Relaxed surfaces of ZrSe2Na2 (P-3m1)

Miller indices refer to the conventional cell with roughly a = 3.8 Å, c = 10.2 Å. A slab's termination, or an adsorbate's site, needn't be the most stable one. Unless it was free, the lattice is the bulk crystal's, which may come from another functional.

A (0001) slab (4 Na, 4 Se and 2 Zr atoms), relaxed in r2SCAN+rVV10:
10
Lattice="3.7923 0 0 -1.8962 3.2842 0 0 0 32.4564" pbc="T T F"
Na 0 2.189 7.507
Se 1.896 1.095 9.396
Zr 0 0 11.04
Se 0 2.189 12.68
Na 1.896 1.095 14.606
Na 0 2.189 17.85
Se 1.896 1.095 19.777
Zr 0 0 21.417
Se 0 2.189 23.061
Na 1.896 1.095 24.95

A (01-13) slab (12 Na, 12 Se and 6 Zr atoms), relaxed in r2SCAN+rVV10:
30
Lattice="3.7923 0 0 -1.8962 14.2822 0 0 0 28.6276" pbc="T T F"
Na 0 3.775 7.516
Se 1.896 1.763 7.936
Se 0 12.422 8.474
Zr 0 0.062 8.804
Na 1.896 10.305 8.935
Na 1.896 6.326 9.966
Se 0 4.155 10.308
Zr 1.896 2.189 10.75
Se 0 0.285 11.368
Na 0 12.358 11.391
Na 0 8.481 12.224
Zr 0 4.36 12.949
Se 1.896 6.357 12.883
Se 1.896 2.533 13.513
Na 0 0.445 14.205
Na 1.896 10.883 14.422
Se 0 8.795 15.114
Se 0 4.971 15.744
Zr 1.896 6.968 15.678
Na 1.896 2.847 16.403
Na 0 13.252 17.236
Se 1.896 11.043 17.259
Zr 0 9.139 17.877
Se 1.896 7.173 18.319
Na 0 5.002 18.662
Na 0 1.024 19.692
Zr 1.896 11.267 19.824
Se 0 13.188 20.153
Se 0 9.566 20.691
Na 1.896 7.553 21.111
